Relaxed structures from a DFT study of interstitial Fe in GeSi3 (P-4m2)

They can include metastable forms and reference structures, such as a clean host or a free molecule. Learned potentials proposed many of the starting structures, and made any amorphous part.

A periodic cell (FeGe12Si36, charge +2, atomic moments summing to 3.4 μB), relaxed in r2SCAN:
49
Lattice="-3.8855 -7.7711 -5.4926 3.8855 -7.7711 5.4926 -7.7711 3.8855 5.4926" pbc="T T T"
Si -1.937 -9.713 -2.734
Si -5.876 -5.835 -2.726
Si -1.945 -5.832 -2.703
Si -1.95 -11.666 -1.412
Si -5.824 -7.784 -1.394
Si -1.945 -7.789 -1.386
Si -5.807 -3.876 -1.413
Si -1.945 -3.872 -1.391
Ge -0.013 -11.634 -0.001
Ge -7.764 -7.768 -0.001
Ge -3.891 -7.772 0.006
Ge -0.002 -7.764 0.005
Ge -7.739 -3.925 -0.008
Ge -3.887 -3.889 0.008
Ge -0.006 -3.881 0.007
Ge -0.019 -0.017 0.002
Si -3.875 -9.716 1.408
Si 0.012 -9.703 1.418
Si -7.783 -5.844 1.415
Si -3.87 -5.835 1.4
Si -0.007 -5.824 1.406
Si -7.767 -1.942 1.42
Si -3.88 -1.947 1.404
Si 0.006 -1.948 1.427
Si -0.025 -13.594 1.464
Si -5.831 -9.715 2.725
Si -1.937 -9.714 2.742
Si -5.822 -5.777 2.713
Si -1.94 -5.823 2.749
Si 1.935 -5.823 2.736
Si 1.946 -9.712 2.759
Si -5.809 -1.946 2.753
Si -1.946 -1.943 2.75
Si -5.81 -11.707 4.054
Si -1.921 -7.775 4.071
Si 1.936 -7.754 4.076
Si -5.807 -7.721 4.058
Si -5.828 -3.88 4.114
Si -1.938 -3.883 4.086
Si -5.833 -0.01 4.113
Fe -5.853 -9.724 5.435
Ge 0.001 -7.781 5.496
Ge -3.85 -7.74 5.484
Ge -3.872 -3.88 5.489
Ge -0.003 -3.879 5.488
Si -3.901 -5.812 6.9
Si -0.003 -5.824 6.872
Si -3.899 -1.942 6.896
Si -1.943 -5.883 8.204

A periodic cell (FeGe12Si36, charge +2, atomic moments summing to 2.2 μB), relaxed in r2SCAN:
49
Lattice="-3.8855 -7.7711 -5.4926 3.8855 -7.7711 5.4926 -7.7711 3.8855 5.4926" pbc="T T T"
Si -5.839 -5.827 -2.751
Si -1.94 -9.717 -2.733
Si -1.939 -5.835 -2.707
Si -1.953 -11.661 -1.394
Si -5.824 -7.776 -1.397
Si -1.946 -7.791 -1.38
Si -5.808 -3.877 -1.409
Si -1.935 -3.873 -1.393
Ge -3.893 -11.649 0.003
Ge -3.894 -7.777 0.005
Ge 0.001 -7.772 0
Ge -7.746 -3.929 -0.018
Ge -3.877 -3.88 -0.008
Ge 0.002 -3.89 0.004
Ge -0.022 -0.056 -0.001
Si 0.005 -13.617 1.424
Si -3.892 -9.713 1.431
Si 0.008 -9.708 1.425
Si -7.79 -5.845 1.414
Si -3.868 -5.827 1.393
Si -0.001 -5.833 1.412
Si -7.78 -1.951 1.415
Si 0 -1.966 1.438
Si -3.88 -1.944 1.402
Si -1.941 -9.713 2.742
Si -5.822 -5.767 2.689
Si -1.941 -5.824 2.745
Si 1.937 -5.823 2.747
Si -5.819 -1.935 2.736
Si -5.833 -9.701 2.779
Si 1.946 -9.712 2.751
Si -1.95 -1.944 2.751
Si -5.833 -11.734 4.1
Si -1.929 -7.776 4.079
Si 1.935 -7.766 4.083
Si -5.819 -7.674 4.074
Si -5.831 -3.874 4.107
Si -1.941 -3.885 4.096
Si -5.832 0.002 4.105
Fe -5.844 -9.712 5.415
Ge 0.003 -7.777 5.485
Ge -7.773 -7.735 5.48
Ge -3.866 -7.739 5.473
Ge -3.878 -3.875 5.488
Ge -3.879 -0.003 5.486
Si -3.9 -5.817 6.901
Si 0.008 -5.829 6.879
Si -3.888 -1.943 6.921
Si -1.936 -5.86 8.191

A periodic cell (FeGe12Si36, charge +4), relaxed in r2SCAN:
49
Lattice="-3.8855 -7.7711 -5.4926 3.8855 -7.7711 5.4926 -7.7711 3.8855 5.4926" pbc="T T T"
Si -1.943 -9.742 -2.74
Si -5.841 -5.814 -2.726
Si -1.949 -11.682 -1.404
Si -5.82 -7.774 -1.395
Si -1.956 -7.793 -1.416
Si -1.966 -3.875 -1.417
Si -5.837 -3.848 -1.402
Ge -3.883 -11.647 -0.007
Ge -7.75 -7.767 -0.003
Ge -3.884 -7.776 -0.015
Ge -7.791 -3.9 -0.014
Ge -3.897 -3.89 -0.016
Ge -0.023 -0.007 0.01
Si -0.017 -13.59 1.433
Si -3.893 -9.708 1.446
Si 0.025 -9.713 1.423
Si -7.795 -5.828 1.434
Si -3.871 -5.835 1.413
Si -0.03 -5.828 1.397
Si -3.87 -1.95 1.416
Si 0.008 -1.956 1.43
Si -7.752 -1.94 1.428
Si -1.929 -9.715 2.717
Si -5.817 -5.792 2.704
Si -1.945 -5.824 2.747
Si 1.914 -5.825 2.712
Si -5.794 -1.951 2.744
Si -9.694 -1.948 2.725
Si -1.937 -1.943 2.742
Si -5.82 -9.735 2.789
Si 1.944 -9.692 2.757
Si -5.855 -11.717 4.093
Si -1.921 -7.788 4.064
Si -5.808 -7.721 4.09
Si 1.927 -7.737 4.078
Si -5.819 -3.887 4.128
Si -1.934 -3.876 4.101
Si -5.825 0.001 4.117
Fe -5.831 -9.711 5.46
Ge -7.76 -7.759 5.47
Ge -3.852 -7.776 5.481
Ge 0.001 -7.773 5.497
Ge -7.779 -3.888 5.464
Ge -3.86 -3.88 5.499
Ge -7.784 -0.005 5.459
Si -3.909 -5.829 6.917
Si 0.016 -5.817 6.894
Si -3.892 -1.93 6.945
Si -1.937 -5.865 8.195

A periodic cell (FeGe12Si36, charge +4, atomic moments summing to 3.5 μB), relaxed in r2SCAN:
49
Lattice="-3.8855 -7.7711 -5.4926 3.8855 -7.7711 5.4926 -7.7711 3.8855 5.4926" pbc="T T T"
Si -5.88 -5.832 -2.717
Si -1.938 -5.83 -2.723
Si -1.952 -11.667 -1.41
Si -5.823 -7.787 -1.389
Si -1.94 -7.787 -1.392
Si -5.812 -3.863 -1.405
Si -1.945 -3.871 -1.392
Ge -0.023 -11.624 -0.007
Ge -3.885 -7.767 -0.019
Ge -7.746 -3.911 -0.009
Ge -3.886 -3.897 -0.009
Ge -0.008 -3.897 -0.007
Ge -0.037 -0.033 0.005
Si -3.868 -9.71 1.402
Si 0.011 -9.692 1.424
Si -7.787 -5.845 1.422
Si -3.87 -5.836 1.413
Si -0.01 -5.828 1.42
Si 0 -1.964 1.436
Si -7.733 -1.929 1.446
Si -3.871 -1.949 1.404
Si -0.038 -13.597 1.46
Si -5.819 -9.715 2.697
Si -1.94 -9.711 2.725
Si 1.942 -9.707 2.75
Si -9.713 -5.833 2.744
Si -5.825 -5.777 2.704
Si -1.942 -5.823 2.743
Si -1.944 -1.951 2.744
Si -5.771 -1.951 2.768
Si -5.838 -11.693 4.059
Si -1.926 -7.778 4.077
Si 1.926 -7.753 4.086
Si -5.814 -7.731 4.06
Si -5.828 -3.887 4.129
Si -1.939 -3.885 4.1
Si -5.835 -0.006 4.125
Fe -5.85 -9.72 5.462
Ge -0.005 -7.778 5.484
Ge -3.846 -7.737 5.484
Ge -7.774 -3.873 5.481
Ge -3.868 -3.883 5.483
Ge 0.002 -3.881 5.475
Ge -3.875 -0.005 5.478
Si -3.899 -5.811 6.924
Si 0.001 -5.822 6.885
Si -3.902 -1.942 6.909
Si -1.935 -5.883 8.206
Si -5.836 -1.94 8.221

A periodic cell (FeGe12Si36, atomic moments summing to 2.1 μB), relaxed in r2SCAN:
49
Lattice="-3.8855 -7.7711 -5.4926 3.8855 -7.7711 5.4926 -7.7711 3.8855 5.4926" pbc="T T T"
Si -1.941 -9.717 -2.733
Si -5.843 -5.829 -2.74
Si -1.939 -11.664 -1.409
Si -5.826 -7.776 -1.404
Si -1.945 -7.765 -1.422
Si -5.82 -3.878 -1.418
Si -1.945 -3.884 -1.42
Ge -3.883 -11.648 0.003
Ge -0.003 -11.636 0.009
Ge -7.771 -7.775 0.009
Ge -3.878 -7.78 0
Ge -0.006 -7.766 -0.003
Ge -7.751 -3.909 0.006
Ge -3.88 -3.885 -0.002
Ge -0.005 -3.881 -0.002
Ge -0.007 -0.019 0.013
Si -0.023 -13.6 1.406
Si -3.885 -9.712 1.409
Si 0.012 -9.703 1.404
Si -7.783 -5.839 1.411
Si -3.888 -5.835 1.393
Si -0.008 -5.824 1.396
Si 0.01 -1.95 1.412
Si -7.754 -1.95 1.403
Si -3.878 -1.945 1.396
Si -1.934 -9.715 2.737
Si -5.829 -5.823 2.742
Si -1.948 -5.829 2.746
Si 1.938 -5.825 2.741
Si -9.712 -1.939 2.733
Si -1.941 -1.946 2.748
Si -5.82 -9.718 2.764
Si 1.937 -9.704 2.76
Si -5.814 -1.941 2.753
Si -5.822 -11.673 4.081
Si -5.821 -7.754 4.078
Si -1.937 -7.778 4.07
Si 1.945 -7.757 4.083
Si -5.829 -3.89 4.091
Si -1.943 -3.889 4.087
Si -5.828 0.005 4.091
Fe -5.826 -9.709 5.534
Ge -3.864 -7.764 5.497
Ge -0.001 -7.77 5.499
Ge -3.884 -3.886 5.501
Si -3.902 -5.829 6.901
Si -0.011 -5.822 6.888
Si -3.883 -1.945 6.905
Si -1.954 -5.832 8.237

A periodic cell (FeGe12Si36, charge -2), relaxed in r2SCAN:
49
Lattice="-3.8855 -7.7711 -5.4926 3.8855 -7.7711 5.4926 -7.7711 3.8855 5.4926" pbc="T T T"
Si -5.92 -5.728 -2.756
Si -1.949 -9.706 -2.726
Si -2.006 -5.931 -2.712
Fe -3.66 -7.975 -2.547
Si -5.775 -7.655 -1.472
Si -1.919 -11.661 -1.408
Si -1.977 -3.951 -1.427
Si -5.866 -3.817 -1.397
Si -1.797 -7.8 -1.346
Ge 0.008 -11.755 0.042
Ge -3.875 -11.62 -0.021
Ge -7.713 -7.775 -0.031
Ge -3.82 -7.743 -0.014
Ge -7.801 -3.89 0.016
Ge -3.907 -3.857 0.007
Ge -0.016 -3.909 -0.019
Si 0.025 -1.949 1.337
Si -0.108 -13.736 1.436
Si -0.002 -9.785 1.417
Si -3.887 -9.675 1.376
Si -7.795 -5.845 1.402
Si -3.889 -5.813 1.386
Si 0.012 -5.827 1.415
Si -7.834 -1.957 1.426
Si -3.861 -1.907 1.409
Si 1.92 -9.768 2.75
Si -5.819 -9.711 2.728
Si -1.957 -9.664 2.743
Si -5.832 -5.828 2.735
Si -1.944 -5.77 2.746
Si 1.944 -5.824 2.748
Si -5.845 -1.946 2.744
Si -1.868 -1.851 2.729
Si 1.905 -7.794 4.04
Si -5.844 -11.647 4.066
Si -5.843 -7.775 4.08
Si -1.953 -7.719 4.073
Si -5.808 -3.887 4.083
Si -1.916 -3.801 4.054
Si -5.824 -0.005 4.079
Ge -3.898 -7.785 5.492
Ge -0.014 -7.744 5.485
Ge -3.859 -3.886 5.479
Ge -7.698 -3.92 5.565
Si -3.913 -5.835 6.883
Si -0.057 -5.785 6.862
Si -3.886 -1.942 6.878
Si -1.976 -5.829 8.231
Ge -3.924 -3.928 10.917

A periodic cell (FeGe12Si36, charge -4), relaxed in r2SCAN:
49
Lattice="-3.8855 -7.7711 -5.4926 3.8855 -7.7711 5.4926 -7.7711 3.8855 5.4926" pbc="T T T"
Si -2.014 -9.637 -2.71
Si -5.76 -5.905 -2.741
Si -1.999 -5.889 -2.747
Fe -3.845 -7.719 -2.51
Si -1.954 -3.929 -1.463
Si -1.947 -11.622 -1.44
Si -5.868 -7.781 -1.375
Si -1.873 -7.757 -1.355
Si -5.824 -3.935 -1.434
Ge -3.869 -11.668 -0.002
Ge -7.777 -7.771 0.049
Ge -3.869 -7.763 0.023
Ge -7.772 -3.904 -0.006
Ge -3.875 -3.892 -0.005
Ge -0.015 -3.824 0
Ge 0.026 -7.759 0.06
Si -0.02 -13.679 1.338
Si -3.874 -9.707 1.388
Si -0.005 -9.736 1.398
Si -7.834 -5.81 1.443
Si -3.9 -5.832 1.416
Si -0.002 -5.788 1.396
Si -7.817 -1.965 1.415
Si -3.873 -1.959 1.426
Si -0.025 -1.826 1.383
Si -5.808 -9.706 2.726
Si -5.839 -5.815 2.741
Si 1.927 -5.808 2.746
Si -5.834 -1.94 2.748
Si -1.933 -9.732 2.752
Si -1.936 -5.825 2.754
Si -1.907 -1.892 2.761
Si -5.818 -11.666 4.023
Si -5.82 -7.762 4.049
Si 1.913 -7.786 4.003
Si -1.928 -3.855 4.049
Si -1.916 -7.782 4.075
Si -5.832 -3.877 4.085
Si -5.832 -0.004 4.079
Ge -7.759 -7.801 5.485
Ge -3.874 -7.786 5.487
Ge 0.028 -7.796 5.504
Ge -3.867 -3.883 5.485
Si 0.046 -5.851 6.897
Si -3.884 -5.831 6.887
Si -3.906 -1.961 6.917
Si -5.835 -5.869 8.211
Si -1.915 -5.854 8.212
Ge -3.896 -3.884 10.853

A periodic cell (FeGe12Si36, charge -3, atomic moments summing to 0.2 μB), relaxed in r2SCAN:
49
Lattice="-3.8855 -7.7711 -5.4926 3.8855 -7.7711 5.4926 -7.7711 3.8855 5.4926" pbc="T T T"
Si -5.873 -5.799 -2.753
Si -1.959 -9.694 -2.73
Si -1.972 -5.868 -2.732
Fe -3.72 -7.948 -2.599
Si -5.806 -7.722 -1.465
Si -1.923 -11.64 -1.416
Si -1.842 -7.763 -1.374
Si -5.856 -3.87 -1.418
Si -1.971 -3.923 -1.437
Ge 0.017 -11.716 0.028
Ge -3.875 -11.628 -0.016
Ge -7.727 -7.774 0.004
Ge -3.845 -7.75 0.002
Ge -7.791 -3.889 0.006
Ge -3.903 -3.874 -0.002
Ge 0.035 -7.787 0.063
Si -0.06 -13.696 1.433
Si 0.003 -9.754 1.412
Si -3.891 -9.681 1.39
Si -7.799 -5.826 1.414
Si -3.896 -5.82 1.394
Si 0.009 -5.815 1.402
Si 0.004 -1.964 1.354
Si -7.813 -1.946 1.406
Si -3.879 -1.934 1.406
Si -5.821 -9.707 2.742
Si -1.948 -9.69 2.748
Si -5.828 -5.822 2.741
Si -1.941 -5.79 2.745
Si -5.84 -1.943 2.741
Si -1.911 -1.904 2.725
Si 1.936 -9.747 2.754
Si 1.94 -5.814 2.756
Si 1.924 -7.778 4.047
Si -5.855 -11.649 4.068
Si -5.832 -7.761 4.063
Si -1.931 -7.741 4.064
Si -5.829 -3.882 4.087
Si -1.933 -3.833 4.059
Si -5.814 -0.01 4.08
Ge -3.881 -7.768 5.483
Ge 0.005 -7.763 5.499
Ge 3.858 -7.806 5.455
Ge -3.872 -3.882 5.49
Ge -7.782 -0.011 5.463
Si -3.9 -5.825 6.893
Si -0.03 -5.804 6.87
Si -3.896 -1.946 6.9
Si -1.954 -5.831 8.242

A periodic cell (FeGe12Si36, charge -1, atomic moments summing to 1.8 μB), relaxed in r2SCAN:
49
Lattice="-3.8855 -7.7711 -5.4926 3.8855 -7.7711 5.4926 -7.7711 3.8855 5.4926" pbc="T T T"
Si -1.954 -9.713 -2.745
Fe -3.804 -7.84 -2.729
Si -5.821 -5.83 -2.737
Si -1.948 -11.648 -1.415
Si -5.843 -7.766 -1.401
Si -1.924 -7.762 -1.379
Si -5.831 -3.887 -1.406
Si -1.968 -3.895 -1.434
Ge -3.877 -11.656 0.003
Ge -7.778 -7.778 0.036
Ge -3.889 -7.754 0.048
Ge -7.774 -3.89 0
Ge -3.888 -3.879 0.003
Si -0.016 -13.598 1.381
Si -3.884 -9.713 1.404
Si -0.005 -9.721 1.396
Si -7.787 -5.817 1.41
Si -3.888 -5.805 1.418
Si -0.001 -5.819 1.403
Si -0.001 -1.962 1.364
Si -7.775 -1.947 1.394
Si -3.88 -1.941 1.405
Si -5.822 -9.715 2.74
Si -1.94 -9.714 2.749
Si -5.829 -5.824 2.741
Si -9.714 -1.939 2.736
Si -5.824 -1.94 2.742
Si -1.939 -5.824 2.76
Si 1.935 -5.833 2.754
Si -1.94 -1.948 2.755
Si -5.821 -11.659 4.064
Si -5.816 -7.767 4.061
Si -1.933 -7.775 4.084
Si 1.92 -7.779 4.068
Si -5.828 -3.883 4.079
Si -1.939 -3.881 4.088
Si -5.82 -0.001 4.083
Ge -7.759 -7.764 5.471
Ge -3.882 -7.77 5.49
Ge 0.004 -7.772 5.508
Ge -7.751 -3.882 5.515
Ge -3.887 -3.886 5.496
Ge -7.786 -0.016 5.46
Si -3.885 -5.828 6.895
Si 0.013 -5.83 6.892
Si -3.897 -1.958 6.913
Si -5.832 -5.837 8.226
Si -1.931 -5.834 8.232
Ge -3.887 -3.884 10.927

A periodic cell (FeGe12Si36, charge +1, atomic moments summing to 2.8 μB), relaxed in r2SCAN:
49
Lattice="-3.8855 -7.7711 -5.4926 3.8855 -7.7711 5.4926 -7.7711 3.8855 5.4926" pbc="T T T"
Si -1.944 -9.716 -2.734
Si -5.839 -5.826 -2.737
Si -1.939 -5.833 -2.71
Si -1.957 -11.658 -1.404
Si -5.823 -7.778 -1.404
Si -1.946 -7.788 -1.391
Si -5.808 -3.874 -1.412
Si -1.94 -3.874 -1.402
Ge -3.896 -11.653 0.011
Ge -0.012 -11.623 -0.004
Ge -7.763 -7.776 0.002
Ge -3.893 -7.775 0.01
Ge -0.002 -7.77 0.007
Ge -7.749 -3.921 -0.008
Ge -3.879 -3.883 0.005
Ge -0.003 -3.89 0.008
Ge -0.023 -0.044 0.003
Si -0.004 -13.611 1.414
Si -3.889 -9.713 1.417
Si 0.005 -9.706 1.413
Si -7.789 -5.843 1.405
Si -3.867 -5.829 1.391
Si 0.001 -5.831 1.403
Si 0 -1.962 1.42
Si -7.768 -1.943 1.412
Si -3.879 -1.943 1.394
Si -1.943 -9.712 2.745
Si -5.822 -5.781 2.702
Si -5.83 -9.709 2.779
Si 1.942 -9.711 2.753
Si -1.938 -5.824 2.751
Si 1.938 -5.823 2.751
Si -5.812 -1.941 2.751
Si -1.949 -1.943 2.751
Si -5.833 -11.728 4.083
Si -1.927 -7.775 4.073
Si 1.934 -7.765 4.075
Si -5.821 -7.69 4.072
Si -5.829 -3.88 4.102
Si -1.941 -3.883 4.088
Si -5.832 -0.003 4.1
Fe -5.835 -9.711 5.446
Ge 0.003 -7.776 5.493
Ge -3.861 -7.74 5.483
Ge -3.878 -3.878 5.498
Si -3.899 -5.818 6.896
Si 0.011 -5.831 6.876
Si -3.887 -1.943 6.911
Si -1.934 -5.863 8.202

A periodic cell (FeGe12Si36, charge +3, atomic moments summing to 4 μB), relaxed in r2SCAN:
49
Lattice="-3.8855 -7.7711 -5.4926 3.8855 -7.7711 5.4926 -7.7711 3.8855 5.4926" pbc="T T T"
Si -1.943 -9.718 -2.743
Si -5.885 -5.831 -2.708
Si -1.939 -5.828 -2.721
Si -1.954 -11.669 -1.418
Si -5.822 -7.787 -1.394
Si -1.942 -7.785 -1.4
Si -5.812 -3.864 -1.41
Si -1.947 -3.872 -1.397
Ge -0.026 -11.629 0
Ge -7.76 -7.775 -0.003
Ge -3.885 -7.764 -0.01
Ge -0.006 -7.761 -0.004
Ge -7.744 -3.905 0.003
Ge -3.889 -3.895 0.003
Ge -0.009 -3.895 0.002
Ge -0.039 -0.029 0.011
Si -3.865 -9.711 1.39
Si 0.012 -9.694 1.414
Si -7.786 -5.843 1.416
Si -3.871 -5.835 1.406
Si -0.01 -5.829 1.41
Si 0.002 -1.961 1.425
Si -7.725 -1.928 1.442
Si -3.869 -1.946 1.397
Si -0.046 -13.598 1.451
Si -5.817 -9.714 2.696
Si -1.939 -9.712 2.73
Si -5.826 -5.781 2.716
Si -1.942 -5.823 2.747
Si -1.942 -1.949 2.749
Si 1.942 -9.709 2.755
Si -5.766 -1.951 2.78
Si -5.836 -11.685 4.05
Si -1.923 -7.777 4.067
Si 1.924 -7.753 4.078
Si -5.813 -7.74 4.053
Si -5.829 -3.888 4.124
Si -1.939 -3.886 4.09
Si -5.833 -0.005 4.121
Fe -5.849 -9.719 5.47
Ge -0.007 -7.777 5.493
Ge -3.841 -7.742 5.493
Ge -3.868 -3.887 5.489
Ge 0 -3.881 5.481
Si -3.898 -5.814 6.916
Si 0.001 -5.822 6.877
Si -3.902 -1.945 6.898
Si -1.936 -5.879 8.216
Si -5.836 -1.941 8.225

A periodic cell (FeGe12Si36, charge +3, atomic moments summing to 2.9 μB), relaxed in r2SCAN:
49
Lattice="-3.8855 -7.7711 -5.4926 3.8855 -7.7711 5.4926 -7.7711 3.8855 5.4926" pbc="T T T"
Si -1.938 -9.713 -2.739
Si -5.869 -5.836 -2.737
Si -1.941 -5.834 -2.702
Si -1.95 -11.663 -1.404
Si -5.824 -7.784 -1.389
Si -1.943 -7.792 -1.378
Si -5.807 -3.875 -1.408
Si -1.941 -3.871 -1.384
Ge -0.009 -11.629 -0.01
Ge -7.763 -7.769 -0.01
Ge -3.89 -7.774 -0.003
Ge -7.74 -3.928 -0.019
Ge -3.883 -3.89 -0.004
Ge -0.003 -3.88 0
Ge -0.018 -0.022 -0.006
Si -3.882 -9.716 1.419
Si 0.009 -9.701 1.426
Si -7.784 -5.844 1.423
Si -3.868 -5.836 1.407
Si -0.004 -5.823 1.415
Si -7.774 -1.943 1.427
Si -3.881 -1.947 1.408
Si 0.003 -1.949 1.439
Si -0.014 -13.595 1.47
Si -5.835 -9.715 2.726
Si -1.94 -9.714 2.735
Si -5.821 -5.771 2.701
Si -1.938 -5.822 2.744
Si 1.936 -5.822 2.736
Si -5.811 -1.944 2.741
Si -1.949 -1.945 2.746
Si 1.945 -9.713 2.754
Si -5.813 -11.716 4.064
Si -1.925 -7.776 4.077
Si 1.936 -7.757 4.082
Si -5.808 -7.712 4.065
Si -5.827 -3.878 4.119
Si -1.938 -3.884 4.097
Si -5.832 -0.011 4.119
Fe -5.856 -9.722 5.422
Ge 0.001 -7.779 5.485
Ge -3.854 -7.737 5.476
Ge -7.769 -3.875 5.489
Ge -3.873 -3.878 5.483
Ge -0.001 -3.88 5.483
Si -3.903 -5.812 6.909
Si -0.003 -5.825 6.881
Si -3.899 -1.942 6.907
Si -1.943 -5.888 8.195

A periodic cell (FeGe12Si36, charge +2, atomic moments summing to 3.4 μB), relaxed in r2SCAN:
49
Lattice="-3.8855 -7.7711 -5.4926 3.8855 -7.7711 5.4926 -7.7711 3.8855 5.4926" pbc="T T T"
Si -5.821 -5.817 -2.748
Si -1.932 -11.648 -1.396
Si -5.804 -7.762 -1.402
Si -1.96 -7.752 -1.424
Si -5.829 -3.877 -1.404
Si -1.965 -3.88 -1.425
Ge -7.756 -7.765 -0.019
Ge -3.872 -7.759 0.003
Ge -7.764 -3.875 -0.001
Ge -3.888 -3.875 -0.015
Ge -3.893 -11.652 0.054
Si 0.013 -5.867 1.345
Si 0.022 -1.888 1.345
Si 0.002 -13.587 1.411
Si -3.877 -9.686 1.41
Si -0.001 -9.715 1.414
Si -7.756 -5.828 1.377
Si -3.881 -5.802 1.387
Si -3.874 -1.951 1.39
Si -7.759 -1.93 1.384
Si -5.824 -9.707 2.742
Si -1.939 -9.703 2.748
Si -9.699 -5.805 2.721
Si -5.825 -5.83 2.733
Si -1.943 -5.817 2.746
Fe -0.014 -3.887 2.714
Si -9.699 -1.931 2.722
Si -5.821 -1.932 2.726
Si -1.932 -1.938 2.742
Si -5.801 -11.654 4.075
Si -5.818 -7.764 4.077
Si -1.925 -7.76 4.1
Si 1.929 -7.774 4.08
Si -5.827 -3.875 4.052
Si -5.8 0.005 4.07
Si -1.983 -3.875 4.158
Ge -7.765 -11.59 5.432
Ge -7.774 -3.942 5.434
Ge -7.769 0.005 5.418
Ge -7.746 -7.764 5.486
Ge -3.881 -7.763 5.478
Ge 0.014 -7.77 5.497
Ge -3.952 -3.88 5.527
Si -3.877 -5.841 6.896
Si 0.01 -5.845 6.903
Si -3.871 -1.913 6.889
Si -5.822 -5.819 8.224
Si -1.938 -5.82 8.23
Si -5.821 -1.959 8.217

A periodic cell (FeGe12Si36, charge +2, atomic moments summing to 3.4 μB), relaxed in r2SCAN:
49
Lattice="-3.8855 -7.7711 -5.4926 3.8855 -7.7711 5.4926 -7.7711 3.8855 5.4926" pbc="T T T"
Si -1.939 -9.651 -2.673
Si -5.807 -5.805 -2.738
Si -5.728 -7.764 -1.426
Si -5.805 -3.883 -1.377
Si -1.954 -3.879 -1.397
Si -1.908 -11.651 -1.345
Si -1.911 -7.707 -1.334
Ge -7.688 -7.78 -0.071
Ge -3.874 -11.654 0.017
Ge -3.855 -7.771 0.049
Ge -11.616 -3.873 0.016
Ge -7.76 -3.891 0.005
Ge -3.87 -3.883 0.027
Si 0.019 -13.599 1.422
Si -3.862 -9.719 1.426
Si 0.007 -9.714 1.432
Si -7.748 -5.833 1.423
Si -3.865 -5.818 1.427
Si 0.004 -5.845 1.442
Si -7.746 -1.948 1.415
Si -3.861 -1.939 1.417
Si 0.016 -1.914 1.433
Si -9.687 -1.933 2.745
Si -5.804 -9.701 2.771
Si -1.929 -9.714 2.775
Si 1.944 -5.879 2.812
Si -5.807 -5.843 2.775
Si -1.937 -5.818 2.787
Si -5.807 -1.958 2.752
Si -1.929 -1.958 2.765
Si -5.812 -11.654 4.095
Si -5.794 -7.772 4.116
Si -1.922 -7.772 4.107
Si -5.813 -3.888 4.098
Si -1.929 -3.88 4.12
Si -5.795 0.002 4.061
Si 1.964 -7.821 4.157
Ge -7.722 -7.765 5.518
Ge -3.857 -7.774 5.51
Ge 0.003 -7.763 5.52
Ge -7.727 -3.892 5.522
Ge -3.881 -3.889 5.504
Ge -7.768 -0.003 5.482
Si -3.867 -5.833 6.911
Si 0.024 -5.827 6.914
Si -3.864 -1.946 6.918
Fe -5.751 0.018 6.992
Si -5.808 -5.825 8.239
Si -1.924 -5.81 8.243

A periodic cell (FeGe12Si36, charge +1, atomic moments summing to 2.8 μB), relaxed in r2SCAN:
49
Lattice="-3.8855 -7.7711 -5.4926 3.8855 -7.7711 5.4926 -7.7711 3.8855 5.4926" pbc="T T T"
Si -5.87 -5.823 -2.748
Si -1.958 -11.651 -1.402
Si -5.857 -7.769 -1.424
Si -1.972 -7.744 -1.418
Si -5.847 -3.872 -1.43
Si -1.971 -3.873 -1.416
Ge -3.919 -7.781 -0.017
Ge -0.012 -7.707 0.009
Ge -7.798 -3.855 -0.036
Ge -3.916 -3.877 -0.017
Ge -0.031 -11.768 0.06
Si -7.792 -5.82 1.323
Si -0.023 -13.689 1.448
Si -3.915 -9.706 1.387
Si -0.02 -9.737 1.379
Si -3.874 -5.833 1.365
Si -0.018 -5.793 1.429
Si -0.048 -1.96 1.379
Si -7.802 -1.925 1.363
Si -3.91 -1.938 1.375
Si -5.868 -9.692 2.718
Si -1.97 -9.704 2.719
Si 1.928 -9.703 2.725
Si -9.736 -5.804 2.697
Si -5.835 -5.786 2.681
Si -9.713 -1.925 2.738
Si -5.86 -1.912 2.704
Si -1.98 -1.936 2.734
Si -1.966 -5.821 2.752
Si -5.856 -11.637 4.059
Si -5.88 -7.761 4.072
Si -1.969 -7.768 4.068
Si 1.911 -7.765 4.074
Fe -7.771 -5.867 4.075
Si -1.965 -3.872 4.071
Si -5.834 -3.843 4.051
Si -5.852 0.018 4.055
Ge -3.921 -7.751 5.467
Ge -0.031 -7.767 5.476
Ge 3.865 -7.795 5.466
Ge -3.905 -3.888 5.481
Ge -0.029 -3.872 5.487
Ge -7.787 -0.008 5.466
Ge -3.915 -0.016 5.464
Si -3.904 -5.823 6.874
Si -0.02 -5.826 6.867
Si -3.914 -1.944 6.865
Si -1.961 -5.807 8.214
Si -5.829 -1.931 8.236

A periodic cell (FeGe12Si36, charge +1, atomic moments summing to 2.8 μB), relaxed in r2SCAN:
49
Lattice="-3.8855 -7.7711 -5.4926 3.8855 -7.7711 5.4926 -7.7711 3.8855 5.4926" pbc="T T T"
Ge -3.92 -7.764 -5.437
Si -1.971 -9.7 -2.686
Si -5.85 -5.833 -2.708
Si -1.968 -5.831 -2.699
Si -1.967 -11.649 -1.361
Si -5.854 -7.766 -1.37
Si -1.968 -7.761 -1.359
Si -5.853 -3.87 -1.405
Si -1.928 -3.877 -1.378
Ge -3.908 -11.648 0.045
Ge -3.917 -7.77 0.03
Ge -0.021 -7.762 0.03
Ge -7.813 -3.878 0.014
Ge -3.884 -3.874 0.007
Ge -0.044 -11.65 0.064
Ge -7.775 -7.765 0.054
Ge -0.032 -3.875 0.08
Si -0.022 -13.596 1.446
Si -3.91 -9.706 1.439
Si -0.016 -9.701 1.438
Si -0.016 -5.828 1.445
Si -7.798 -5.836 1.465
Si -3.909 -5.848 1.451
Si -7.788 -1.91 1.46
Si -3.907 -1.903 1.451
Si -0.023 -1.927 1.455
Fe -5.838 -3.873 1.577
Si -5.851 -9.698 2.78
Si -1.964 -9.685 2.773
Si 1.92 -9.696 2.788
Si -5.849 -5.909 2.814
Si -1.96 -5.814 2.788
Si 1.919 -5.819 2.796
Si -1.964 -1.941 2.8
Si -5.843 -1.836 2.815
Si -5.885 -11.642 4.121
Si -1.967 -7.758 4.117
Si 1.924 -7.761 4.129
Si -5.844 -3.871 4.114
Si -1.956 -3.88 4.129
Si -5.857 -7.806 4.193
Si -5.857 0.06 4.19
Ge -3.885 -7.753 5.54
Ge -0.027 -7.753 5.519
Ge -3.899 -3.872 5.524
Si -3.91 -5.815 6.936
Si -0.018 -5.821 6.931
Si -3.916 -1.937 6.94
Si -1.96 -5.815 8.273
